Relaxed structures from a DFT study of Bi on Si's site at the 30° Shockley partial in Si (Fd-3m)

They can include metastable forms and reference structures, such as a clean host or a free molecule. Learned potentials proposed many of the starting structures, and made any amorphous part.

The defect in the dipole's cell (BiSi575, charge +1), relaxed in r2SCAN:
576
Lattice="20.5541 -18.8822 0.9265 19.5229 18.8822 -0.7957 0 0 15.3992" pbc="T T T"
Si 11.994 9.027 -0.317
Si 27.565 9.829 -0.265
Si 16.5 5.886 -0.15
Si 25.378 6.674 -0.173
Si 25.361 9.023 -0.184
Si 14.236 9.8 -0.199
Si 14.267 12.164 -0.174
Si 16.549 3.53 -0.084
Si 23.22 3.531 -0.069
Si 23.169 5.883 -0.124
Si 18.725 6.666 -0.123
Si 18.708 9.022 -0.138
Si 20.931 9.805 -0.134
Si 20.942 12.162 -0.106
Si 16.507 12.946 -0.115
Si 23.16 12.949 -0.132
Si 23.197 15.305 -0.067
Si 21.013 2.74 -0.045
Si 16.57 15.305 -0.039
Si 18.811 16.104 -0.017
Si 12.378 -0.41 0.14
Si 18.908 -0.399 0.082
Si 14.549 0.389 0.068
Si 21.111 0.386 0.063
Si 12.422 -2.777 0.266
Si 25.745 -2.755 0.262
Si 28.083 -6.668 0.407
Si 10.288 -6.033 0.435
Si 10.284 -3.725 0.435
Si 30.321 -5.849 0.51
Si 30.326 -3.46 0.464
Si 8.048 -6.722 0.554
Si 5.879 -2.771 0.669
Si 32.6 -2.725 0.827
Si 5.955 -0.391 0.847
Si 3.792 0.41 0.938
Si 39.576 -0.412 1.07
Si 37.392 0.397 1.129
Si 4.067 2.764 1.162
Si 6.335 3.53 1.243
Si 32.821 -0.384 1.277
Si 6.378 5.894 1.319
Si 33.121 3.613 1.435
Si 33.137 5.952 1.48
Si 8.627 6.646 1.519
Si 28.688 6.742 1.624
Si 28.683 9.075 1.637
Si 10.876 9.835 1.581
Si 9.187 -0.624 1.715
Si 10.95 2.694 1.68
Si 30.913 2.88 1.666
Si 13.136 5.878 1.681
Si 26.499 5.904 1.742
Si 15.36 9.023 1.739
Si 13.173 3.516 1.762
Si 26.536 3.551 1.801
Si 19.841 5.88 1.811
Si 15.368 6.663 1.76
Si 22.057 6.664 1.802
Si 22.038 9.017 1.788
Si 17.592 9.805 1.784
Si 24.252 9.801 1.751
Si 24.255 12.149 1.775
Si 17.612 12.164 1.813
Si 19.841 12.95 1.829
Si 17.676 2.742 1.864
Si 24.339 2.746 1.858
Si 19.893 3.526 1.869
Si 19.895 15.307 1.9
Si 22.119 16.106 1.883
Si 15.592 -0.4 2.042
Si 22.251 -0.404 1.986
Si 28.827 -0.384 1.968
Si 11.246 0.368 2.037
Si 17.797 0.39 2.004
Si 24.448 0.392 1.959
Si 17.974 -16.115 2.096
Si 20.198 -15.317 2.078
Si 20.171 -3.538 2.115
Si 15.723 -2.753 2.129
Si 22.387 -2.756 2.123
Si 20.244 -12.961 2.151
Si 15.826 -12.154 2.204
Si 22.473 -12.178 2.168
Si 15.823 -9.805 2.23
Si 22.486 -9.819 2.198
Si 18.039 -9.025 2.193
Si 24.719 -9.042 2.245
Si 18.013 -6.673 2.18
Si 24.705 -6.681 2.225
Si 13.57 -5.903 2.243
Si 20.23 -5.892 2.171
Si 13.525 -3.55 2.192
Si 26.895 -3.533 2.226
Si 26.936 -5.895 2.304
Si 9.17 -2.883 2.327
Si 29.119 -2.712 2.312
Si 30.889 0.615 2.258
Si 29.201 -9.854 2.404
Si 11.387 -9.058 2.35
Si 11.375 -6.721 2.372
Si 31.452 -6.665 2.468
Si 6.942 -5.953 2.498
Si 6.962 -3.615 2.544
Si 33.702 -5.911 2.661
Si 33.749 -3.546 2.736
Si 7.26 0.366 2.696
Si 36.018 -2.777 2.814
Si 2.731 -0.408 2.859
Si 0.544 0.399 2.912
Si 36.298 -0.422 3.032
Si 34.133 0.382 3.121
Si 7.479 2.707 3.151
Si 34.205 2.764 3.307
Si 32.028 6.72 3.424
Si 9.749 3.433 3.537
Si 9.754 5.824 3.478
Si 29.787 6.033 3.546
Si 11.994 9.027 3.534
Si 29.788 3.724 3.55
Si 11.989 6.647 3.579
Si 14.233 9.809 3.65
Si 27.576 9.824 3.588
Si 14.316 2.736 3.729
Si 27.651 2.771 3.72
Si 16.495 5.88 3.701
Si 23.177 5.884 3.725
Si 18.72 6.664 3.728
Si 25.386 6.679 3.675
Si 18.708 9.02 3.711
Si 25.366 9.029 3.666
Si 20.931 9.806 3.716
Si 14.257 12.177 3.673
Si 20.949 12.163 3.742
Si 16.499 12.95 3.739
Si 23.17 12.95 3.716
Si 21.02 2.742 3.804
Si 16.542 3.524 3.768
Si 23.226 3.531 3.78
Si 16.555 15.309 3.813
Si 23.22 15.308 3.778
Si 18.795 16.104 3.836
Si 18.944 -0.398 3.922
Si 25.517 -0.401 3.919
Si 14.435 0.386 3.949
Si 21.145 0.389 3.905
Si 27.689 0.404 3.855
Si 21.283 -16.115 3.995
Si 16.889 -15.313 4.043
Si 23.524 -15.32 4.021
Si 19.051 -2.751 4.029
Si 12.224 -0.428 4.047
Si 16.921 -12.957 4.11
Si 23.578 -12.962 4.095
Si 19.14 -12.171 4.084
Si 19.146 -9.815 4.114
Si 21.369 -9.034 4.119
Si 21.348 -6.678 4.105
Si 16.901 -5.892 4.106
Si 23.573 -5.9 4.134
Si 16.844 -3.54 4.054
Si 23.519 -3.544 4.069
Si 12.414 -2.773 4.123
Si 25.739 -2.748 4.111
Si 25.82 -12.188 4.161
Si 12.509 -9.83 4.244
Si 25.844 -9.821 4.184
Si 14.714 -9.027 4.164
Si 14.692 -6.678 4.156
Si 28.084 -9.042 4.301
Si 28.091 -6.663 4.254
Si 10.244 -5.911 4.293
Si 10.224 -3.551 4.3
Si 30.345 -3.457 4.294
Si 8.043 -6.715 4.408
Si 30.33 -5.845 4.352
Si 5.921 -2.79 4.512
Si 6.14 -0.429 4.635
Si 32.631 -2.738 4.655
Si 3.936 0.392 4.743
Si 30.937 0.613 4.721
Si 32.99 -0.407 5.015
Si 39.506 -0.41 4.95
Si 37.316 0.396 5.01
Si 4.088 2.756 5.001
Si 6.349 3.52 5.077
Si 6.387 5.888 5.16
Si 33.136 3.616 5.25
Si 33.143 5.953 5.323
Si 30.936 2.868 5.373
Si 8.632 6.645 5.364
Si 10.876 9.839 5.431
Si 10.922 2.681 5.545
Si 13.127 5.868 5.535
Si 28.69 6.734 5.502
Si 28.685 9.069 5.504
Si 13.157 3.501 5.617
Si 26.535 3.551 5.641
Si 26.496 5.904 5.596
Si 15.361 6.657 5.609
Si 22.058 6.665 5.648
Si 15.358 9.019 5.583
Si 22.036 9.016 5.637
Si 17.591 9.801 5.632
Si 24.251 9.799 5.601
Si 24.25 12.147 5.63
Si 28.987 -0.36 5.699
Si 17.681 2.744 5.711
Si 24.339 2.746 5.712
Si 19.896 3.528 5.717
Si 19.842 5.881 5.659
Si 17.616 12.16 5.657
Si 19.845 12.949 5.674
Si 19.901 15.307 5.74
Si 22.128 16.107 5.721
Si 15.625 -0.401 5.847
Si 17.819 0.392 5.826
Si 24.429 0.392 5.832
Si 20.189 -15.317 5.933
Si 22.235 -0.404 5.857
Si 17.962 -16.116 5.951
Si 20.239 -12.96 6.002
Si 15.829 -12.152 6.048
Si 22.469 -12.173 6.02
Si 22.487 -9.814 6.047
Si 18.039 -9.024 6.043
Si 18.012 -6.672 6.034
Si 20.229 -5.892 6.023
Si 13.531 -3.555 6.041
Si 20.17 -3.538 5.967
Si 15.728 -2.754 5.97
Si 22.385 -2.756 5.973
Si 11.089 0.349 5.987
Si 15.824 -9.804 6.079
Si 24.721 -9.034 6.096
Si 24.713 -6.671 6.073
Si 13.575 -5.907 6.085
Si 26.948 -5.881 6.149
Si 26.915 -3.514 6.067
Si 29.152 -2.692 6.138
Si 11.387 -9.064 6.173
Si 11.378 -6.728 6.171
Si 29.202 -9.854 6.252
Si 31.448 -6.661 6.317
Si 9.144 -2.872 6.306
Si 6.934 -5.953 6.355
Si 6.944 -3.618 6.425
Si 33.696 -5.907 6.517
Si 33.741 -3.539 6.593
Si 36.004 -2.771 6.672
Si 2.79 -0.406 6.652
Si 0.6 0.399 6.713
Si 7.094 0.395 6.651
Si 36.182 -0.408 6.919
Si 9.143 -0.62 6.962
Si 33.982 0.42 7.01
Si 7.45 2.725 7.021
Si 34.17 2.783 7.156
Si 9.746 5.83 7.332
Si 32.031 6.722 7.268
Si 9.733 3.442 7.393
Si 29.838 3.57 7.362
Si 29.826 5.927 7.379
Si 11.984 6.649 7.43
Si 11.993 9.028 7.382
Si 27.563 9.833 7.432
Si 16.499 5.887 7.549
Si 25.379 6.672 7.525
Si 25.361 9.022 7.516
Si 14.236 9.801 7.495
Si 14.266 12.166 7.512
Si 27.825 0.42 7.624
Si 14.329 2.736 7.575
Si 27.656 2.768 7.558
Si 16.548 3.531 7.616
Si 23.222 3.532 7.629
Si 23.169 5.884 7.576
Si 18.724 6.666 7.578
Si 18.708 9.022 7.562
Si 20.93 9.806 7.566
Si 20.941 12.162 7.594
Si 16.506 12.947 7.582
Si 23.16 12.949 7.568
Si 23.196 15.306 7.633
Si 25.616 -0.399 7.727
Si 21.014 2.74 7.655
Si 16.57 15.306 7.651
Si 18.811 16.104 7.679
Si 21.295 -16.115 7.837
Si 12.378 -0.41 7.84
Si 18.905 -0.4 7.781
Si 14.548 0.389 7.768
Si 21.107 0.386 7.759
Si 16.871 -15.315 7.894
Si 23.534 -15.322 7.86
Si 23.584 -12.963 7.938
Si 19.135 -12.172 7.935
Si 16.836 -3.537 7.905
Si 23.526 -3.538 7.915
Si 19.044 -2.752 7.88
Si 16.913 -12.957 7.96
Si 25.826 -12.193 8.005
Si 19.146 -9.815 7.963
Si 25.846 -9.824 8.031
Si 14.708 -9.03 8.014
Si 21.371 -9.032 7.969
Si 14.681 -6.681 8.008
Si 21.353 -6.676 7.953
Si 16.892 -5.891 7.957
Si 23.579 -5.895 7.981
Si 12.421 -2.777 7.965
Si 25.752 -2.748 7.952
Si 12.494 -9.814 8.093
Si 28.084 -9.043 8.149
Si 28.088 -6.662 8.103
Si 10.288 -6.033 8.134
Si 10.284 -3.725 8.136
Si 30.332 -3.451 8.142
Si 30.325 -5.842 8.204
Si 8.047 -6.72 8.254
Si 5.879 -2.771 8.37
Si 32.608 -2.739 8.52
Si 5.955 -0.39 8.548
Si 3.792 0.411 8.639
Si 39.575 -0.411 8.757
Si 37.392 0.399 8.798
Si 32.861 -0.399 8.933
Si 4.067 2.765 8.861
Si 6.335 3.53 8.943
Si 6.378 5.895 9.018
Si 33.128 3.617 9.12
Si 33.139 5.956 9.175
Si 8.627 6.647 9.218
Si 30.911 2.914 9.324
Si 28.692 6.735 9.298
Si 28.685 9.07 9.328
Si 10.876 9.838 9.281
Si 9.187 -0.624 9.417
Si 10.95 2.694 9.38
Si 13.136 5.879 9.381
Si 26.502 5.9 9.439
Si 15.359 9.026 9.436
Si 13.173 3.516 9.462
Si 26.544 3.544 9.489
Si 19.841 5.88 9.511
Si 15.367 6.665 9.459
Si 22.057 6.664 9.501
Si 22.037 9.017 9.488
Si 17.591 9.807 9.483
Si 24.252 9.8 9.45
Si 24.255 12.149 9.475
Si 17.611 12.166 9.511
Si 19.839 12.951 9.528
Si 28.809 -0.394 9.626
Si 24.454 0.391 9.629
Si 17.677 2.743 9.563
Si 24.344 2.745 9.554
Si 19.893 3.526 9.568
Si 19.892 15.308 9.598
Si 22.117 16.107 9.582
Si 15.593 -0.4 9.742
Si 22.254 -0.404 9.674
Si 11.246 0.368 9.737
Si 17.797 0.391 9.704
Si 30.885 0.62 9.712
Si 17.972 -16.115 9.79
Si 20.197 -15.317 9.776
Si 20.244 -12.961 9.848
Si 20.172 -3.537 9.813
Si 15.723 -2.753 9.828
Si 22.388 -2.756 9.817
Si 15.828 -12.152 9.9
Si 22.473 -12.178 9.866
Si 15.823 -9.804 9.927
Si 22.487 -9.819 9.896
Si 18.039 -9.025 9.891
Si 24.72 -9.041 9.944
Si 18.013 -6.672 9.879
Si 24.707 -6.679 9.923
Si 13.57 -5.904 9.942
Si 20.23 -5.891 9.869
Si 13.525 -3.551 9.892
Si 26.896 -3.53 9.919
Si 11.388 -9.061 10.046
Si 26.939 -5.893 10.001
Si 9.17 -2.883 10.027
Si 29.126 -2.713 9.997
Si 29.201 -9.853 10.102
Si 11.375 -6.723 10.07
Si 31.452 -6.661 10.164
Si 6.942 -5.953 10.199
Si 6.962 -3.616 10.245
Si 33.708 -5.927 10.355
Si 33.765 -3.568 10.421
Si 7.259 0.367 10.397
Si 36.026 -2.779 10.51
Si 2.724 -0.407 10.557
Si 0.535 0.399 10.607
Si 36.326 -0.422 10.71
Si 34.168 0.392 10.781
Si 7.479 2.707 10.851
Si 34.201 2.772 11.003
Si 32.031 6.721 11.12
Si 9.748 3.433 11.236
Si 29.773 3.739 11.221
Si 9.753 5.824 11.178
Si 29.782 6.049 11.231
Si 11.994 9.028 11.233
Si 11.988 6.648 11.279
Si 27.579 9.816 11.283
Si 14.316 2.736 11.428
Si 27.643 2.77 11.423
Si 16.494 5.882 11.4
Si 23.179 5.883 11.423
Si 18.72 6.664 11.428
Si 25.389 6.677 11.371
Si 18.707 9.021 11.411
Si 25.367 9.027 11.364
Si 14.233 9.807 11.35
Si 20.931 9.806 11.415
Si 14.258 12.175 11.375
Si 20.947 12.164 11.441
Si 16.499 12.95 11.439
Si 23.169 12.951 11.415
Si 27.654 0.396 11.521
Si 21.021 2.741 11.502
Si 16.542 3.525 11.467
Si 23.228 3.529 11.476
Si 16.556 15.31 11.515
Si 23.218 15.309 11.478
Si 18.794 16.105 11.537
Si 18.949 -0.397 11.62
Si 25.487 -0.41 11.601
Si 14.437 0.386 11.649
Si 21.152 0.389 11.599
Si 21.281 -16.115 11.693
Si 16.89 -15.312 11.742
Si 23.522 -15.321 11.72
Si 19.053 -2.75 11.728
Si 12.225 -0.428 11.747
Si 16.921 -12.954 11.807
Si 23.578 -12.962 11.794
Si 19.142 -12.171 11.782
Si 19.145 -9.814 11.813
Si 21.369 -9.035 11.817
Si 21.345 -6.679 11.803
Si 16.902 -5.891 11.805
Si 23.571 -5.903 11.831
Si 16.846 -3.539 11.752
Si 23.513 -3.548 11.765
Si 12.415 -2.774 11.823
Si 25.733 -2.756 11.805
Si 25.82 -12.188 11.86
Si 12.509 -9.828 11.942
Si 25.844 -9.821 11.883
Si 14.715 -9.025 11.862
Si 14.692 -6.677 11.855
Si 28.085 -9.042 12
Si 28.091 -6.661 11.953
Si 10.245 -5.913 11.992
Si 10.225 -3.553 11.999
Si 30.344 -3.446 11.992
Si 8.045 -6.721 12.106
Si 30.334 -5.842 12.054
Si 5.92 -2.79 12.212
Si 6.136 -0.429 12.335
Si 32.662 -2.8 12.359
Si 3.929 0.392 12.442
Bi 30.951 0.574 12.465
Si 33.265 -0.533 12.728
Si 39.501 -0.409 12.651
Si 37.308 0.396 12.713
Si 4.086 2.756 12.701
Si 6.348 3.52 12.776
Si 6.386 5.888 12.86
Si 33.175 3.654 12.961
Si 33.159 5.987 13.026
Si 30.932 3.106 13.122
Si 8.632 6.645 13.064
Si 10.875 9.838 13.131
Si 10.922 2.681 13.245
Si 13.127 5.868 13.234
Si 28.691 6.729 13.204
Si 28.686 9.066 13.203
Si 13.158 3.501 13.316
Si 26.528 3.553 13.343
Si 26.495 5.906 13.296
Si 15.361 6.657 13.309
Si 22.059 6.664 13.347
Si 15.358 9.02 13.285
Si 22.037 9.016 13.335
Si 17.591 9.802 13.332
Si 24.252 9.798 13.299
Si 24.25 12.146 13.328
Si 17.682 2.744 13.409
Si 24.334 2.745 13.412
Si 19.897 3.527 13.416
Si 19.843 5.881 13.358
Si 17.615 12.161 13.358
Si 19.844 12.95 13.374
Si 19.9 15.307 13.441
Si 22.127 16.107 13.422
Si 28.73 -0.471 13.465
Si 15.628 -0.401 13.546
Si 17.823 0.392 13.525
Si 24.431 0.392 13.534
Si 20.188 -15.319 13.632
Si 22.236 -0.404 13.556
Si 17.96 -16.117 13.652
Si 20.237 -12.962 13.702
Si 22.466 -12.177 13.719
Si 15.846 -12.135 13.749
Si 22.482 -9.82 13.747
Si 18.045 -9.018 13.743
Si 18.014 -6.668 13.733
Si 20.231 -5.89 13.723
Si 13.532 -3.555 13.74
Si 20.171 -3.537 13.666
Si 15.729 -2.754 13.67
Si 22.386 -2.756 13.673
Si 11.089 0.349 13.686
Si 15.83 -9.791 13.779
Si 24.715 -9.045 13.796
Si 24.7 -6.685 13.772
Si 13.575 -5.907 13.784
Si 26.934 -5.907 13.85
Si 26.883 -3.547 13.769
Si 11.388 -9.065 13.873
Si 11.379 -6.728 13.871
Si 29.123 -2.762 13.857
Si 29.201 -9.855 13.952
Si 31.447 -6.661 14.022
Si 9.144 -2.873 14.004
Si 6.936 -5.957 14.053
Si 6.944 -3.62 14.124
Si 33.699 -5.922 14.228
Si 33.748 -3.559 14.32
Si 7.093 0.395 14.349
Si 36.008 -2.773 14.379
Si 2.784 -0.406 14.353
Si 0.592 0.398 14.417
Si 36.201 -0.41 14.646
Si 9.143 -0.621 14.659
Si 7.45 2.725 14.72
Si 34.005 0.419 14.772
Si 34.173 2.787 14.87
Si 9.746 5.829 15.031
Si 32.033 6.728 14.976
Si 9.733 3.442 15.093
Si 29.818 3.597 15.138
Si 29.82 5.95 15.103
Si 11.984 6.647 15.129
Si 14.329 2.736 15.274
Si 27.639 2.776 15.264
Si 27.777 0.429 15.407
Si 21.294 -16.116 15.537
Si 25.582 -0.405 15.453
Si 16.875 -15.314 15.598
Si 23.533 -15.324 15.56
Si 23.582 -12.965 15.638
Si 19.137 -12.172 15.636
Si 16.837 -3.536 15.605
Si 23.52 -3.542 15.617
Si 19.045 -2.751 15.58
Si 16.914 -12.955 15.663
Si 25.825 -12.196 15.705
Si 19.146 -9.815 15.664
Si 25.843 -9.827 15.731
Si 14.71 -9.028 15.715
Si 21.37 -9.034 15.67
Si 14.682 -6.679 15.708
Si 21.35 -6.677 15.654
Si 16.893 -5.89 15.657
Si 23.576 -5.899 15.683
Si 12.495 -9.809 15.795
Si 28.082 -9.047 15.85
